Sr3SiS (Imma)

Sr3SiS was modelled from Sr3SiO (Imma; itself a constructed crystal) by replacing O by S.

Method
VASP relaxed the cell in PBEsol, with PBE PAW potentials (Si, S, Sr_sv), a 520 eV cutoff, Gaussian smearing of 0.02 eV. That geometry also served for the hybrid HSE06 (Quantum ESPRESSO). A copy was also relaxed with the machine-learned potential MACE-MPA-0.

Computing times, on virtual CPUs of a shared Intel Xeon server
Method | k-points | One run
PBEsol (VASP) | 5×5×5 | not given
r2SCAN (VASP) | 5×5×5 | not given
HSE06 (Quantum ESPRESSO) | 3×3×3 | 17 min on 16 CPUs
MACE-MPA-0 | n/a | under 1 s on 1 CPU
One run is the wall time to compute the 10-atom cell from scratch, at fixed geometry with those k-points, plus any analysis of its bands, orbitals and charges, which differs between methods.

A machine-learned potential finds that this structure, once disturbed, distorts and gains at least 28 meV per atom. The formation energy's elemental references include the S8 molecule.

Properties
Band gap (eV): PBEsol gives 0.48, HSE06 gives 1.01
Formation energy (eV/atom): PBEsol gives −0.976, MACE-MPA-0 gives −0.918
Volume per atom (Å³): PBEsol gives 33.07, MACE-MPA-0 gives 34.43
Bulk modulus (GPa): PBEsol gives 35, MACE-MPA-0 gives 29

In PBEsol the gap is indirect; the valence edge is mainly Si p and Sr d; the conduction edge is mainly Si s, Sr d and Sr s.

Stability
At 0 K, PBEsol finds it unstable, with imaginary vibration at the zone centre (down to 34i cm⁻¹).

Structure
The crystal is orthorhombic (Imma). Its primitive cell in fractional coordinates:
a, b, c = 7.815, 7.815, 7.815 Å; α, β, γ = 120.85°, 87.81°, 121.69°
S 0 0 0
S 0.5 0 0.5
Si 0.7825 0.5325 0.25
Si 0.2175 0.4675 0.75
Sr 0.3801 0.1301 0.25
Sr 0.6199 0.8699 0.75
Sr 0.8268 0.5 0.8268
Sr 0.1732 0.5 0.1732
Sr 0.1732 0 0.6732
Sr 0.8268 0 0.3268